Relaxed structures from a DFT study of these cases:
- bis(ethylcyclopentadienyl)ruthenium adsorbed on a full inhibitor layer of ethanol (bound by EtOH → C2H5O* + ½ H2; 5.4 per nm²) on bare Co(0001)
- the reaction Ru(EtCp)2 → C14H17Ru* + H* (by C-H scission; Ru(EtCp)2 = bis(ethylcyclopentadienyl)ruthenium) at a full inhibitor layer of ethanol (bound by EtOH → C2H5O* + ½ H2; 5.4 per nm²) on bare Co(0001)
- the reaction [C2H5O]* + Ru(EtCp)2 → EtCp* + [C2H5O]Ru(EtCp) (Ru(EtCp)2 = bis(ethylcyclopentadienyl)ruthenium) at a full inhibitor layer of ethanol (bound by EtOH → C2H5O* + ½ H2; 5.4 per nm²) on bare Co(0001)
- bis(ethylcyclopentadienyl)ruthenium adsorbed on a full inhibitor layer of ethanol (bound by EtOH → C2H5O* + ½ H2; 5.4 per nm²), less one molecule per cell, on bare Co(0001)
- the reaction Ru(EtCp)2 → C14H17Ru* + H* (by C-H scission; Ru(EtCp)2 = bis(ethylcyclopentadienyl)ruthenium) at a full inhibitor layer of ethanol (bound by EtOH → C2H5O* + ½ H2; 5.4 per nm²), less one molecule per cell, on bare Co(0001)
- the reaction [C2H5O]* + Ru(EtCp)2 → EtCp* + [C2H5O]Ru(EtCp) (Ru(EtCp)2 = bis(ethylcyclopentadienyl)ruthenium) at a full inhibitor layer of ethanol (bound by EtOH → C2H5O* + ½ H2; 5.4 per nm²), less one molecule per cell, on bare Co(0001)

They can include metastable forms and reference structures, such as a clean host or a free molecule. Learned potentials proposed many of the starting structures, and made any amorphous part.

A slab (C30Co112H58O8Ru, net moment 202.6 μB), relaxed in r2SCAN+rVV10 with the first 56 atoms held:
209
Lattice="13.0347 0 0 -6.5174 11.2884 0 0 0 30" pbc="T T F"
Co 3.724 0.537 6
Co 10.242 0.537 6
Co -0.466 1.344 6
Co 6.052 1.344 6
Co 1.862 2.15 6
Co 8.38 2.15 6
Co 4.19 2.957 6
Co 10.707 2.957 6
Co 0 3.763 6
Co 6.517 3.763 6
Co 2.328 4.569 6
Co 8.845 4.569 6
Co -1.862 5.375 6
Co 4.655 5.375 6
Co 0.465 6.182 6
Co 6.983 6.182 6
Co -3.724 6.988 6
Co 2.793 6.988 6
Co -1.397 7.794 6
Co 5.121 7.794 6
Co 0.931 8.601 6
Co 7.448 8.601 6
Co -3.259 9.407 6
Co 3.259 9.407 6
Co -0.931 10.213 6
Co 5.586 10.213 6
Co -5.121 11.02 6
Co 1.397 11.02 6
Co 5.121 0.269 8.001
Co 11.638 0.269 8.001
Co 0.931 1.075 8.001
Co 7.448 1.075 8.001
Co 3.259 1.881 8.001
Co 9.776 1.881 8.001
Co -0.931 2.688 8.001
Co 5.586 2.688 8.001
Co 1.397 3.494 8.001
Co 7.914 3.494 8.001
Co 3.724 4.3 8.001
Co 10.242 4.3 8.001
Co -0.465 5.107 8.001
Co 6.052 5.107 8.001
Co 1.862 5.913 8.001
Co 8.38 5.913 8.001
Co -2.328 6.719 8.001
Co 4.19 6.719 8.001
Co 0 7.526 8.001
Co 6.517 7.526 8.001
Co -4.19 8.332 8.001
Co 2.328 8.332 8.001
Co -1.862 9.138 8.001
Co 4.655 9.138 8.001
Co 0.466 9.945 8.001
Co 6.983 9.945 8.001
Co -3.724 10.751 8.001
Co 2.793 10.751 8.001
Co 3.712 0.563 10.027
Co 10.252 0.55 10.044
Co -0.448 1.344 10.039
Co 6.075 1.353 10.045
Co 10.72 2.964 10.05
Co 0.027 3.791 10.042
Co 4.666 5.391 10.038
Co 0.452 6.208 10.03
Co 6.994 6.194 10.045
Co -3.705 6.987 10.04
Co 2.816 6.998 10.045
Co 7.462 8.607 10.049
Co -3.23 9.433 10.041
Co 1.406 11.034 10.039
Co 8.398 2.148 10.115
Co 1.866 2.162 10.1
Co 4.213 2.962 10.066
Co 6.542 3.79 10.076
Co 2.345 4.568 10.063
Co 8.854 4.568 10.054
Co -1.85 5.381 10.061
Co -1.393 7.805 10.104
Co 5.14 7.793 10.114
Co 0.954 8.607 10.07
Co 3.283 9.434 10.075
Co -0.912 10.21 10.067
Co 5.594 10.214 10.053
Co -5.109 11.025 10.054
Co 5.073 0.285 11.904
Co -0.868 2.704 11.917
Co 1.813 5.931 11.904
Co -4.126 8.346 11.916
Co 11.645 0.254 11.977
Co 0.891 1.111 12.019
Co 3.305 1.913 12.037
Co 9.832 1.945 12.046
Co 5.637 2.707 11.996
Co 10.22 4.27 12.02
Co -0.417 5.116 12.042
Co 5.98 5.12 12.021
Co 8.387 5.896 11.976
Co -2.368 6.752 12.027
Co 0.045 7.561 12.043
Co 6.575 7.586 12.047
Co 2.379 8.349 11.999
Co 6.959 9.911 12.014
Co -3.675 10.758 12.031
Co 2.72 10.765 12.019
Co 7.394 1.063 12.063
Co 1.403 3.512 12.096
Co 7.945 3.473 12.061
Co 3.738 4.319 12.051
Co 4.137 6.706 12.063
Co 4.688 9.119 12.056
Co -1.855 9.156 12.102
Co 0.481 9.962 12.063
O 10.274 0.516 13.386
O -1.867 5.387 13.387
O 7.018 6.159 13.389
O -5.127 11.03 13.363
O 6.946 2.452 13.475
O 2.821 3.219 13.462
O 3.698 8.102 13.471
O -0.444 8.862 13.475
H 4.992 1.082 14.644
C 10.646 0.374 14.749
C 7.418 6.022 14.745
H 1.779 6.727 14.675
C 6.54 2.556 14.833
C -1.884 5.374 14.808
C 3.312 8.215 14.834
C -5.094 11.042 14.785
C 2.877 3.277 14.882
H 5.867 3.417 14.923
H 7.869 5.029 14.867
H 8.196 6.768 14.947
C -0.421 8.833 14.899
H -4.678 8.95 14.936
H 2.632 9.07 14.926
H 4.593 10.676 14.872
H 11.409 1.128 14.974
H -1.326 3.31 14.95
H 9.966 3.592 14.981
H 1.118 4.495 15.032
H 6.643 9.354 15.05
H 2.416 0.098 15.096
H 0.686 0.485 15.138
H -2.682 6.043 15.149
H -2.498 8.348 15.105
H 6.531 0.443 15.225
H 3.26 2.318 15.248
H 0.822 2.766 15.231
H 3.602 4.047 15.166
H -0.929 5.778 15.166
H 3.333 6.108 15.236
H -0.054 7.851 15.217
H 0.3 9.582 15.246
H -2.157 10.078 15.163
C 5.851 1.293 15.291
C -2.105 3.974 15.331
C 2.643 6.949 15.31
C -5.388 9.672 15.345
H 7.424 2.762 15.45
H 5.462 5.49 15.446
H 4.204 8.434 15.435
H 2.15 11.117 15.371
C 1.517 3.575 15.466
C -1.793 9.096 15.473
H 9.049 1.539 15.591
H 5.84 7.212 15.583
C 9.453 0.529 15.66
C 6.25 6.207 15.682
H 5.503 1.395 16.323
H 2.309 7.047 16.347
H -2.085 3.959 16.425
H -5.308 9.674 16.436
H 1.577 3.688 16.552
H -1.771 9.055 16.566
H 9.734 0.333 16.699
H 6.563 6.057 16.719
H 2.348 1.507 17.005
H 12.271 0.325 17.142
H -0.243 1.956 17.506
H 4.232 4.915 17.512
H 3.954 3.177 17.729
C 2.21 0.779 17.788
C -0.384 0.965 17.95
H 4.286 0.024 18.167
C 4.132 4.119 18.252
C 0.949 0.438 18.378
C -3.285 11.281 18.4
H 10.69 1.488 18.709
H 2.066 4.584 18.66
H 5.088 4.034 18.774
C 11.615 1.033 19.065
C 2.994 4.422 19.218
H 11.371 0.039 19.443
C -3.906 10.448 19.38
C -5.309 10.721 19.366
H 3.203 5.367 19.734
Ru 2.286 1.253 19.903
H 11.994 1.623 19.901
H -3.404 9.74 20.023
H 6.988 10.251 19.998
C 2.749 3.362 20.246
H 0.539 3.505 20.556
H 4.785 2.534 20.69
C 1.48 3.049 20.832
C 3.727 2.546 20.902
C 1.672 2.05 21.835
C 3.065 1.739 21.879
H 0.902 1.607 22.449
H 3.534 1.018 22.53

A slab (C30Co112H58O8Ru, net moment 202.6 μB), relaxed in r2SCAN+rVV10 with the first 56 atoms held:
209
Lattice="13.0347 0 0 -6.5174 11.2884 0 0 0 30" pbc="T T F"
Co 3.724 0.537 6
Co 10.242 0.537 6
Co -0.466 1.344 6
Co 6.052 1.344 6
Co 1.862 2.15 6
Co 8.38 2.15 6
Co 4.19 2.957 6
Co 10.707 2.957 6
Co 0 3.763 6
Co 6.517 3.763 6
Co 2.328 4.569 6
Co 8.845 4.569 6
Co -1.862 5.375 6
Co 4.655 5.375 6
Co 0.465 6.182 6
Co 6.983 6.182 6
Co -3.724 6.988 6
Co 2.793 6.988 6
Co -1.397 7.794 6
Co 5.121 7.794 6
Co 0.931 8.601 6
Co 7.448 8.601 6
Co -3.259 9.407 6
Co 3.259 9.407 6
Co -0.931 10.213 6
Co 5.586 10.213 6
Co -5.121 11.02 6
Co 1.397 11.02 6
Co 5.121 0.269 8.001
Co 11.638 0.269 8.001
Co 0.931 1.075 8.001
Co 7.448 1.075 8.001
Co 3.259 1.881 8.001
Co 9.776 1.881 8.001
Co -0.931 2.688 8.001
Co 5.586 2.688 8.001
Co 1.397 3.494 8.001
Co 7.914 3.494 8.001
Co 3.724 4.3 8.001
Co 10.242 4.3 8.001
Co -0.465 5.107 8.001
Co 6.052 5.107 8.001
Co 1.862 5.913 8.001
Co 8.38 5.913 8.001
Co -2.328 6.719 8.001
Co 4.19 6.719 8.001
Co 0 7.526 8.001
Co 6.517 7.526 8.001
Co -4.19 8.332 8.001
Co 2.328 8.332 8.001
Co -1.862 9.138 8.001
Co 4.655 9.138 8.001
Co 0.466 9.945 8.001
Co 6.983 9.945 8.001
Co -3.724 10.751 8.001
Co 2.793 10.751 8.001
Co 3.711 0.563 10.028
Co 10.253 0.55 10.044
Co -0.448 1.343 10.04
Co 6.074 1.354 10.042
Co 10.721 2.964 10.05
Co 0.028 3.79 10.042
Co 4.665 5.391 10.038
Co 0.452 6.209 10.029
Co 6.995 6.195 10.044
Co -3.705 6.987 10.04
Co 2.816 6.998 10.044
Co -3.231 9.433 10.041
Co 1.405 11.034 10.038
Co 8.398 2.149 10.113
Co 1.865 2.161 10.1
Co 4.212 2.963 10.066
Co 6.543 3.791 10.073
Co 2.346 4.568 10.065
Co 8.855 4.569 10.054
Co -1.849 5.381 10.06
Co -1.393 7.805 10.102
Co 5.14 7.793 10.116
Co 0.953 8.607 10.069
Co 7.461 8.607 10.051
Co 3.284 9.434 10.073
Co -0.912 10.211 10.066
Co 5.595 10.213 10.056
Co -5.109 11.023 10.057
Co 5.072 0.286 11.903
Co -0.867 2.703 11.917
Co 1.813 5.931 11.904
Co -4.127 8.346 11.917
Co 11.646 0.254 11.979
Co 0.892 1.108 12.02
Co 3.303 1.916 12.037
Co 9.832 1.945 12.045
Co 5.637 2.708 11.99
Co 10.221 4.269 12.019
Co -0.416 5.114 12.041
Co 5.979 5.12 12.017
Co 8.389 5.896 11.977
Co -2.367 6.751 12.026
Co 0.043 7.561 12.041
Co 6.574 7.586 12.048
Co 2.379 8.35 11.992
Co 6.959 9.91 12.021
Co -3.675 10.759 12.035
Co 2.719 10.765 12.015
Co 7.395 1.064 12.058
Co 1.406 3.51 12.099
Co 7.947 3.475 12.058
Co 3.74 4.32 12.056
Co 4.136 6.708 12.064
Co 4.687 9.118 12.06
Co -1.855 9.155 12.098
Co 0.48 9.961 12.064
O 10.271 0.513 13.382
O -1.866 5.385 13.385
O 7.02 6.153 13.383
O -5.126 11.031 13.374
O 6.944 2.453 13.467
O 2.827 3.221 13.469
O 3.685 8.101 13.475
O -0.45 8.86 13.477
H 4.962 1.063 14.594
H 1.717 6.722 14.608
C 10.617 0.343 14.749
C 6.523 2.517 14.823
C -1.885 5.375 14.806
C 7.379 6.039 14.753
C 3.251 8.202 14.825
C -5.113 11.077 14.794
C 2.849 3.223 14.892
H 5.843 3.371 14.929
H 7.797 5.037 14.913
C -0.459 8.82 14.901
H 2.565 9.054 14.898
H 4.556 10.641 14.861
H 11.379 1.089 15.004
H -1.399 3.293 14.955
H 9.905 3.635 14.997
H 8.173 6.767 14.956
H -4.745 8.979 15.031
H 2.402 0.116 15.111
H 6.517 0.389 15.079
H 0.681 0.545 15.121
H 0.765 2.79 15.077
H 1.143 4.511 15.126
H -2.661 6.072 15.144
H -2.548 8.374 15.075
H 6.583 9.427 15.083
H -2.175 10.097 15.117
C 5.841 1.232 15.227
H 3.2 2.243 15.233
H 3.586 3.965 15.224
H -0.917 5.748 15.164
H 3.257 6.089 15.194
H -0.123 7.828 15.22
C -2.152 3.987 15.336
C 2.568 6.931 15.265
H 0.272 9.549 15.271
H 2.095 11.109 15.291
H 5.401 5.56 15.443
C -1.836 9.114 15.447
C -5.448 9.732 15.391
H 7.399 2.71 15.456
C 1.481 3.525 15.453
H 5.79 7.283 15.461
H 4.118 8.418 15.461
C 9.406 0.485 15.639
H 9.028 1.507 15.612
C 6.19 6.287 15.647
H 5.529 1.261 16.275
H 2.211 7.016 16.296
H -2.123 3.98 16.43
H 1.492 3.485 16.547
H -1.832 9.085 16.541
H -5.399 9.774 16.483
H 9.652 0.227 16.672
H 6.476 6.214 16.699
H -0.307 1.85 16.966
H 2.297 1.232 17.09
H 5.578 3.939 17.302
H 12.097 0.278 17.41
H 3.243 4.855 17.416
H 4.406 2.683 17.739
C -0.566 1.225 17.825
H 10.484 2.074 18.011
C 2.018 0.959 18.096
C 4.876 3.61 18.07
C 3.809 4.666 18.332
C 0.678 0.942 18.606
C 11.365 1.897 18.63
H 0.862 4.844 18.562
H 4.29 5.617 18.592
H 3.978 0.439 19.048
H -1.321 2.855 19.022
H 5.447 3.386 18.973
C 2.906 0.537 19.129
C 2.853 4.299 19.424
C 1.431 4.469 19.401
H 11.056 1.283 19.479
Ru 1.883 2.359 19.766
C 0.755 0.502 19.967
C 2.124 0.256 20.289
H -0.08 0.371 20.637
C 3.196 3.811 20.725
C 0.905 4.088 20.672
H -0.131 4.116 20.969
H 4.194 3.592 21.074
H -4.018 11.196 21.239
C 2 3.683 21.494
H 1.936 3.349 22.517

A slab (C30Co112H58O8Ru, net moment 203.5 μB), relaxed in r2SCAN+rVV10 with the first 56 atoms held:
209
Lattice="13.0347 0 0 -6.5174 11.2884 0 0 0 30" pbc="T T F"
Co 3.724 0.537 6
Co 10.242 0.537 6
Co -0.466 1.344 6
Co 6.052 1.344 6
Co 1.862 2.15 6
Co 8.38 2.15 6
Co 4.19 2.957 6
Co 10.707 2.957 6
Co 0 3.763 6
Co 6.517 3.763 6
Co 2.328 4.569 6
Co 8.845 4.569 6
Co -1.862 5.375 6
Co 4.655 5.375 6
Co 0.465 6.182 6
Co 6.983 6.182 6
Co -3.724 6.988 6
Co 2.793 6.988 6
Co -1.397 7.794 6
Co 5.121 7.794 6
Co 0.931 8.601 6
Co 7.448 8.601 6
Co -3.259 9.407 6
Co 3.259 9.407 6
Co -0.931 10.213 6
Co 5.586 10.213 6
Co -5.121 11.02 6
Co 1.397 11.02 6
Co 5.121 0.269 8.001
Co 11.638 0.269 8.001
Co 0.931 1.075 8.001
Co 7.448 1.075 8.001
Co 3.259 1.881 8.001
Co 9.776 1.881 8.001
Co -0.931 2.688 8.001
Co 5.586 2.688 8.001
Co 1.397 3.494 8.001
Co 7.914 3.494 8.001
Co 3.724 4.3 8.001
Co 10.242 4.3 8.001
Co -0.465 5.107 8.001
Co 6.052 5.107 8.001
Co 1.862 5.913 8.001
Co 8.38 5.913 8.001
Co -2.328 6.719 8.001
Co 4.19 6.719 8.001
Co 0 7.526 8.001
Co 6.517 7.526 8.001
Co -4.19 8.332 8.001
Co 2.328 8.332 8.001
Co -1.862 9.138 8.001
Co 4.655 9.138 8.001
Co 0.466 9.945 8.001
Co 6.983 9.945 8.001
Co -3.724 10.751 8.001
Co 2.793 10.751 8.001
Co 6.059 1.336 10.035
Co 1.852 2.155 10.032
Co 8.38 2.159 10.04
Co 4.192 2.95 10.039
Co 10.729 2.97 10.026
Co 0.026 3.783 10.044
Co -1.844 5.392 10.044
Co 4.682 5.366 10.019
Co 6.984 6.184 10.042
Co -3.719 7.012 10.036
Co 2.798 6.994 10.034
Co 5.131 7.827 10.011
Co 7.469 8.643 10.043
Co 3.712 0.515 10.095
Co 10.275 0.529 10.07
Co -0.46 1.321 10.072
Co 6.536 3.76 10.083
Co 2.345 4.575 10.054
Co 8.876 4.58 10.071
Co 0.48 6.195 10.052
Co -1.383 7.814 10.08
Co 0.954 8.608 10.059
Co -3.247 9.445 10.141
Co 3.278 9.436 10.073
Co -0.923 10.23 10.077
Co -5.098 11.004 10.144
Co 1.417 11.028 10.063
Co 5.605 10.227 10.153
Co 3.226 1.881 11.923
Co 9.787 1.939 11.944
Co -0.868 2.704 11.901
Co 4.263 6.686 11.873
Co 6.537 7.558 11.899
Co 5.081 0.287 12.037
Co 0.956 1.076 12.023
Co 7.469 1.111 11.991
Co 5.544 2.706 11.967
Co 1.403 3.497 12.006
Co 7.956 3.538 12.027
Co 10.282 4.242 12.025
Co 3.78 4.302 12.005
Co -0.431 5.142 11.997
Co 8.38 5.913 11.959
Co 1.88 5.962 12.007
Co -2.368 6.755 11.981
Co 0.064 7.545 12.028
Co -4.189 8.344 12.036
Co 2.397 8.305 12
Co 4.649 9.096 12.025
Co 0.457 9.925 11.961
Co 6.074 5.094 12.061
Co -1.842 9.117 12.075
Co 2.724 10.77 12.081
Co 11.718 0.291 12.167
Co 6.969 9.955 12.201
Co -3.712 10.802 12.375
O 10.064 0.664 13.444
O 2.398 4.64 13.434
O -1.853 5.423 13.378
O 6.162 1.233 13.485
O 7.542 4.899 13.479
O -0.368 8.835 13.481
H 6.572 7.351 13.616
O 3.428 8.897 13.637
C 7.281 8.258 13.708
H 11.881 1.965 14.108
H 1.355 2.915 14.211
H 4.439 7.183 14.22
H 6.4 3.108 14.252
H -3.938 7.094 14.346
O -3.667 10.537 14.29
H 8.575 1.668 14.418
H 2.684 7.132 14.367
H 5.478 9.405 14.37
C 5.91 2.178 14.528
H 4.838 2.394 14.55
C 3.554 7.777 14.515
C 6.548 9.314 14.485
C 8.364 7.84 14.616
H 1.329 9.076 14.595
H -1.697 10.883 14.623
Ru 0.944 0.025 14.704
C 9.516 1.17 14.666
C -1.58 5.77 14.733
C 0.255 9.248 14.696
H 3.769 0.986 14.822
C -0.404 1.685 14.833
C 2.854 4.641 14.783
H 3.738 5.28 14.839
H -0.543 6.107 14.772
H 0.11 10.329 14.779
C 0.928 2.211 14.899
C 7.698 4.817 14.898
H 3.185 3.625 15.03
H -2.203 6.628 14.999
C -2.66 11.204 15.023
H 10.186 1.939 15.058
H 7.979 3.792 15.159
H 5.571 4.748 15.162
H 8.527 5.459 15.198
H -1.119 3.809 15.503
H 1.837 10.853 15.511
H 10.211 4.246 15.622
C 6.433 5.232 15.619
H 1.544 6.15 15.595
H 6.292 6.314 15.573
H 3.565 10.622 15.599
C 9.294 0.075 15.684
H 0.915 4.506 15.743
C -1.806 4.63 15.695
C 1.817 5.112 15.779
C -4.793 8.425 15.842
C 7.158 9.382 15.783
C 6.373 1.739 15.908
H -1.379 8.515 15.879
C -0.292 8.558 15.927
C 12.443 0.865 15.981
H 0.089 7.544 16.037
C 3.66 8.117 15.991
H 6.178 0.682 16.079
C 1.522 1.736 16.093
H 7.435 1.913 16.066
H 4.517 8.755 16.208
H 11.546 0.346 16.265
H 2.523 1.963 16.425
H 2.754 8.603 16.359
H 3.792 7.186 16.549
C -2.719 10.955 16.523
H 9.285 0.481 16.7
H 5.829 2.309 16.666
H 6.475 4.939 16.67
H -1.641 4.98 16.719
H 6.604 9.652 16.674
C 0.594 0.924 16.786
H 2.23 5.046 16.79
H -3.128 7.532 16.837
H -0.005 9.122 16.819
H -2.199 10.047 16.811
H -3.753 10.87 16.838
H 4.25 0.496 17.07
C -4.061 8.045 17.092
H 8.005 6.158 17.578
H -3.779 8.935 17.655
C 8.15 7.144 18.018
C 0.727 0.373 18.176
H 7.162 7.571 18.207
H -5.266 10.702 18.18
H 12.757 0.163 18.554
H 2.478 1.49 18.81
H 8.654 7.015 18.978
C 1.443 1.336 19.121
H 0.95 2.31 19.136
H 1.457 0.942 20.138

A slab (C16Co112H40O8, net moment 203.1 μB), relaxed in r2SCAN+rVV10 with the first 56 atoms held:
176
Lattice="13.0347 0 0 -6.5174 11.2884 0 0 0 25" pbc="T T F"
Co 3.724 0.537 6
Co 10.242 0.537 6
Co -0.466 1.344 6
Co 6.052 1.344 6
Co 1.862 2.15 6
Co 8.38 2.15 6
Co 4.19 2.957 6
Co 10.707 2.957 6
Co 0 3.763 6
Co 6.517 3.763 6
Co 2.328 4.569 6
Co 8.845 4.569 6
Co -1.862 5.375 6
Co 4.655 5.375 6
Co 0.465 6.182 6
Co 6.983 6.182 6
Co -3.724 6.988 6
Co 2.793 6.988 6
Co -1.397 7.794 6
Co 5.121 7.794 6
Co 0.931 8.601 6
Co 7.448 8.601 6
Co -3.259 9.407 6
Co 3.259 9.407 6
Co -0.931 10.213 6
Co 5.586 10.213 6
Co -5.121 11.02 6
Co 1.397 11.02 6
Co 5.121 0.269 8.001
Co 11.638 0.269 8.001
Co 0.931 1.075 8.001
Co 7.448 1.075 8.001
Co 3.259 1.881 8.001
Co 9.776 1.881 8.001
Co -0.931 2.688 8.001
Co 5.586 2.688 8.001
Co 1.397 3.494 8.001
Co 7.914 3.494 8.001
Co 3.724 4.3 8.001
Co 10.242 4.3 8.001
Co -0.465 5.107 8.001
Co 6.052 5.107 8.001
Co 1.862 5.913 8.001
Co 8.38 5.913 8.001
Co -2.328 6.719 8.001
Co 4.19 6.719 8.001
Co 0 7.526 8.001
Co 6.517 7.526 8.001
Co -4.19 8.332 8.001
Co 2.328 8.332 8.001
Co -1.862 9.138 8.001
Co 4.655 9.138 8.001
Co 0.466 9.945 8.001
Co 6.983 9.945 8.001
Co -3.724 10.751 8.001
Co 2.793 10.751 8.001
Co 3.735 0.556 10.024
Co 4.197 2.966 10.029
Co 10.713 2.972 10.04
Co 0.014 3.78 10.029
Co -3.706 6.989 10.047
Co 5.144 7.781 10.037
Co 7.454 8.613 10.039
Co -3.246 9.415 10.018
Co 3.257 9.424 10.045
Co -0.906 10.214 10.038
Co 10.268 0.541 10.068
Co -0.449 1.339 10.105
Co 6.078 1.35 10.065
Co 1.863 2.146 10.066
Co 8.397 2.145 10.103
Co 6.541 3.784 10.073
Co 2.345 4.576 10.083
Co 8.854 4.575 10.073
Co -1.851 5.38 10.066
Co 4.675 5.385 10.079
Co 0.486 6.197 10.059
Co 6.997 6.199 10.056
Co 2.795 7.007 10.084
Co -1.377 7.792 10.051
Co 0.941 8.61 10.064
Co 5.597 10.233 10.08
Co -5.112 11.042 10.096
Co 1.418 11.035 10.083
Co 5.099 0.246 11.934
Co -0.915 2.722 11.912
Co -4.162 8.355 11.933
Co -1.875 9.142 11.942
Co 4.647 9.089 11.909
Co -3.664 10.738 11.934
Co 3.326 1.897 12.008
Co 9.836 1.945 12.025
Co 5.596 2.697 11.992
Co 1.366 3.515 11.999
Co 3.786 4.321 12.028
Co -0.412 5.118 12.02
Co 6.071 5.097 12.019
Co 1.873 5.882 12.05
Co 8.387 5.93 11.987
Co 4.16 6.749 12.021
Co -2.331 6.779 12.013
Co 0.009 7.516 12.005
Co 2.371 8.392 12.034
Co 7.001 9.92 12.026
Co 0.437 10.004 12.032
Co 2.797 10.775 12.04
Co 11.705 0.243 12.149
Co 7.4 1.07 12.08
Co 7.949 3.461 12.061
Co 10.211 4.288 12.053
Co 6.529 7.579 12.057
Co 0.933 1.067 12.187
O 10.206 0.615 13.443
O 2.006 2.291 13.427
O -1.835 5.446 13.404
O 0.894 8.601 13.391
O 6.909 2.48 13.486
O 3.284 5.654 13.454
O 6.945 6.172 13.478
O -6.316 11.096 13.553
H 4.8 1.333 14.625
H 8.199 4.976 14.567
H 5.75 3.673 14.67
C 7.725 5.961 14.66
H 8.531 6.709 14.674
C 10.508 0.811 14.817
C 2.229 2.552 14.804
C 6.38 2.78 14.777
C -1.624 5.798 14.772
H 4.809 7.392 14.789
H 3.148 7.966 14.761
C 0.599 8.623 14.782
H 7.082 8.732 14.753
H -4.728 10.871 14.824
H 11.467 1.341 14.872
H 3.103 3.208 14.885
H 0.758 4.107 14.884
C 3.347 5.835 14.865
H -0.554 5.996 14.902
H -0.492 8.67 14.892
H 0.961 10.705 14.872
C -5.826 10.861 14.867
H 9.284 2.546 14.962
H -2.156 6.737 14.973
C 3.815 7.227 15.205
H 0.945 7.68 15.225
H 2.48 1.611 15.304
C 5.568 1.638 15.341
H 4.039 5.09 15.277
H 2.353 5.636 15.283
H 4.126 11.118 15.287
H 0.157 2.52 15.36
H 7.209 3.035 15.448
C 1.014 3.193 15.426
H -1.652 3.753 15.419
H 5.636 9.497 15.423
C 6.727 9.537 15.402
H 2.335 9.745 15.413
C 1.247 9.816 15.435
H 0.367 0.394 15.516
H 8.49 1.072 15.522
C 9.433 1.612 15.506
H 6.191 0.772 15.558
H 9.869 4.611 15.706
C -2.081 4.71 15.712
C 6.932 6.035 15.947
H 6.111 5.319 15.953
H 6.527 7.029 16.12
H 5.08 1.951 16.268
H 3.847 7.375 16.289
H 7.106 9.375 16.415
H 9.727 1.843 16.534
H 1.189 3.433 16.478
H 0.92 9.924 16.473
H -1.762 4.937 16.733
H 7.599 5.791 16.78
